Relaxed surfaces of CaPd6Bi (P4/mmm)

Miller indices refer to the conventional cell with roughly a = 4.1 Å, c = 8.2 Å. A slab's termination, or an adsorbate's site, needn't be the most stable one. Unless it was free, the lattice is the bulk crystal's, which may come from another functional.

A (112) slab (5 Bi, 5 Ca and 30 Pd atoms), relaxed in r2SCAN:
40
Lattice="5.8079 0 0 0 9.9825 0 0 0 24.5121" pbc="T T F"
Ca 0 6.621 7.255
Bi 2.904 1.683 7.536
Pd 0 1.619 7.551
Pd 1.42 4.071 7.613
Pd 4.388 4.071 7.613
Pd 2.904 6.608 7.666
Pd 1.497 9.132 7.661
Pd 4.311 9.132 7.661
Pd 1.451 2.362 9.881
Pd 4.357 2.362 9.881
Ca 2.904 4.894 9.924
Pd 0 4.96 9.864
Pd 1.416 7.419 9.904
Pd 4.392 7.419 9.904
Bi 0 9.896 9.865
Pd 2.904 9.907 9.961
Pd 1.431 0.703 12.25
Pd 4.377 0.703 12.25
Ca 0 3.224 12.256
Pd 2.904 3.224 12.256
Pd 1.431 5.745 12.262
Pd 4.377 5.745 12.262
Pd 0 8.216 12.256
Bi 2.904 8.216 12.256
Pd 0 1.489 14.648
Ca 2.904 1.554 14.588
Pd 1.451 4.087 14.631
Pd 4.357 4.087 14.631
Bi 0 6.535 14.647
Pd 2.904 6.524 14.551
Pd 1.416 9.012 14.608
Pd 4.392 9.012 14.608
Pd 2.904 9.823 16.847
Pd 1.42 2.377 16.899
Pd 4.388 2.377 16.899
Pd 1.497 7.299 16.851
Pd 4.311 7.299 16.851
Pd 0 4.83 16.961
Bi 2.904 4.765 16.976
Ca 0 9.81 17.257

A (113) slab (12 Bi, 12 Ca and 72 Pd atoms), relaxed in r2SCAN:
96
Lattice="5.8079 0 0 0 23.8171 0 0 0 26.8991" pbc="T T F"
Bi 2.904 0.883 7.647
Pd 0 0.792 7.721
Pd 1.434 3.158 8.114
Pd 4.374 3.158 8.114
Ca 0 5.699 8.167
Pd 1.444 15.009 8.238
Pd 4.364 15.009 8.238
Ca 2.904 17.463 8.301
Pd 2.904 5.556 8.616
Pd 0 17.451 8.726
Pd 1.504 8.015 9.092
Pd 4.304 8.015 9.092
Pd 1.431 19.884 9.139
Pd 4.377 19.884 9.139
Pd 2.904 22.364 9.316
Bi 0 22.3 9.377
Pd 0 10.419 9.488
Bi 2.904 10.532 9.485
Pd 1.407 12.826 9.918
Pd 4.4 12.826 9.918
Pd 1.464 0.921 10.029
Pd 4.344 0.921 10.029
Ca 2.904 3.407 10.54
Pd 0 3.465 10.477
Pd 2.904 15.397 10.54
Ca 0 15.31 10.612
Pd 1.407 5.88 10.949
Pd 4.401 5.88 10.949
Pd 1.484 17.791 11.061
Pd 4.324 17.791 11.061
Bi 0 8.312 11.403
Pd 2.904 8.325 11.491
Pd 0 20.186 11.545
Bi 2.904 20.23 11.457
Pd 1.444 10.74 11.906
Pd 4.364 10.74 11.906
Pd 1.439 22.622 11.858
Pd 4.369 22.622 11.858
Ca 2.904 13.195 12.38
Ca 0 1.298 12.51
Pd 2.904 1.277 12.501
Pd 0 13.173 12.527
Pd 1.428 3.761 12.976
Pd 4.38 3.761 12.976
Pd 1.475 15.651 13.034
Pd 4.332 15.651 13.034
Pd 0 6.19 13.413
Bi 2.904 6.177 13.385
Bi 0 18.089 13.514
Pd 2.904 18.075 13.486
Pd 1.429 8.615 13.865
Pd 4.379 8.615 13.865
Pd 1.476 20.505 13.923
Pd 4.332 20.505 13.923
Pd 2.904 11.093 14.372
Pd 0 22.989 14.398
Ca 2.904 22.967 14.389
Ca 0 11.071 14.519
Pd 1.465 1.644 15.041
Pd 4.343 1.644 15.041
Pd 1.46 13.526 14.993
Pd 4.348 13.526 14.993
Bi 0 4.036 15.442
Pd 2.904 4.08 15.354
Pd 0 15.941 15.408
Bi 2.904 15.954 15.496
Pd 1.42 6.475 15.838
Pd 4.388 6.475 15.838
Pd 1.497 18.386 15.951
Pd 4.311 18.386 15.951
Ca 2.904 8.956 16.287
Pd 0 8.869 16.359
Pd 2.904 20.801 16.422
Ca 0 20.859 16.359
Pd 1.44 23.345 16.87
Pd 4.368 23.345 16.87
Pd 1.496 11.44 16.981
Pd 4.311 11.44 16.981
Bi 0 13.734 17.415
Pd 2.904 13.847 17.411
Bi 2.904 1.966 17.522
Pd 0 1.902 17.583
Pd 1.473 4.382 17.76
Pd 4.334 4.382 17.76
Pd 1.4 16.251 17.807
Pd 4.408 16.251 17.807
Pd 2.904 6.815 18.173
Pd 0 18.71 18.283
Ca 0 6.803 18.598
Pd 1.46 9.257 18.661
Pd 4.348 9.257 18.661
Ca 2.904 18.567 18.732
Pd 1.47 21.108 18.785
Pd 4.338 21.108 18.785
Pd 2.904 23.474 19.178
Bi 0 23.383 19.252

A (111) slab (8 Bi, 8 Ca and 48 Pd atoms), relaxed in r2SCAN:
64
Lattice="5.8079 0 0 0 17.2454 0 0 0 25.9572" pbc="T T F"
Bi 2.904 2.744 7.655
Pd 0 2.776 7.652
Pd 1.473 0.456 8.378
Pd 4.335 0.456 8.378
Pd 1.38 8.974 8.365
Pd 4.427 8.974 8.365
Ca 2.904 6.552 8.583
Ca 0 15.169 8.585
Pd 0 6.597 9.018
Pd 2.904 15.343 9.039
Pd 1.454 4.221 9.543
Pd 4.354 4.221 9.543
Pd 1.446 12.914 9.644
Pd 4.362 12.914 9.644
Bi 2.904 10.545 10.032
Pd 0 10.556 10.21
Bi 0 1.84 10.311
Pd 2.904 1.889 10.37
Pd 1.486 8.094 10.915
Pd 4.321 8.094 10.915
Pd 1.413 16.723 10.995
Pd 4.395 16.723 10.995
Pd 2.904 5.675 11.504
Pd 0 14.363 11.546
Ca 0 5.677 11.672
Ca 2.904 14.319 11.701
Pd 1.473 11.861 12.25
Pd 4.335 11.861 12.25
Pd 1.429 3.246 12.347
Pd 4.379 3.246 12.347
Bi 0 9.539 12.881
Pd 2.904 9.533 12.865
Pd 0 0.866 13.092
Bi 2.904 0.86 13.076
Pd 1.475 7.153 13.611
Pd 4.333 7.153 13.611
Pd 1.431 15.784 13.708
Pd 4.377 15.784 13.708
Ca 2.904 4.723 14.285
Ca 0 13.326 14.256
Pd 2.904 13.282 14.411
Pd 0 4.724 14.453
Pd 1.418 2.305 15.043
Pd 4.39 2.305 15.043
Pd 1.491 10.922 14.962
Pd 4.317 10.922 14.962
Pd 0 8.511 15.587
Bi 2.904 8.559 15.646
Pd 2.904 17.089 15.748
Bi 0 17.1 15.925
Pd 1.458 14.731 16.313
Pd 4.35 14.731 16.313
Pd 1.45 6.178 16.414
Pd 4.358 6.178 16.414
Pd 2.904 3.802 16.939
Pd 0 12.302 16.918
Ca 0 3.847 17.374
Ca 2.904 12.476 17.372
Pd 1.524 1.425 17.592
Pd 4.284 1.425 17.592
Pd 1.431 9.944 17.579
Pd 4.377 9.944 17.579
Pd 2.904 7.624 18.305
Bi 0 7.655 18.302

A (110) slab (4 Bi, 4 Ca and 24 Pd atoms), relaxed in r2SCAN:
32
Lattice="5.8079 0 0 0 8.119 0 0 0 26.6357" pbc="T T F"
Pd 1.374 6.05 7.758
Pd 4.434 6.05 7.758
Ca 2.904 0.163 8.725
Pd 0 3.976 9.05
Bi 2.904 4.09 8.954
Pd 0 8.097 9.126
Pd 1.471 2.039 10.407
Pd 4.337 2.039 10.407
Pd 1.488 6.084 10.448
Pd 4.319 6.084 10.448
Pd 2.904 0.017 11.787
Pd 2.904 4.045 11.812
Bi 0 4.076 11.834
Ca 0 0.002 11.952
Pd 1.445 2.102 13.321
Pd 4.362 2.102 13.321
Pd 1.459 6.017 13.315
Pd 4.349 6.017 13.315
Ca 2.904 8.117 14.684
Bi 2.904 4.043 14.802
Pd 0 4.074 14.823
Pd 0 8.102 14.848
Pd 1.415 2.035 16.188
Pd 4.392 2.035 16.188
Pd 1.433 6.08 16.228
Pd 4.375 6.08 16.228
Pd 2.904 0.022 17.509
Pd 2.904 4.143 17.586
Bi 0 4.029 17.682
Ca 0 7.956 17.911
Pd 1.53 2.069 18.878
Pd 4.278 2.069 18.878
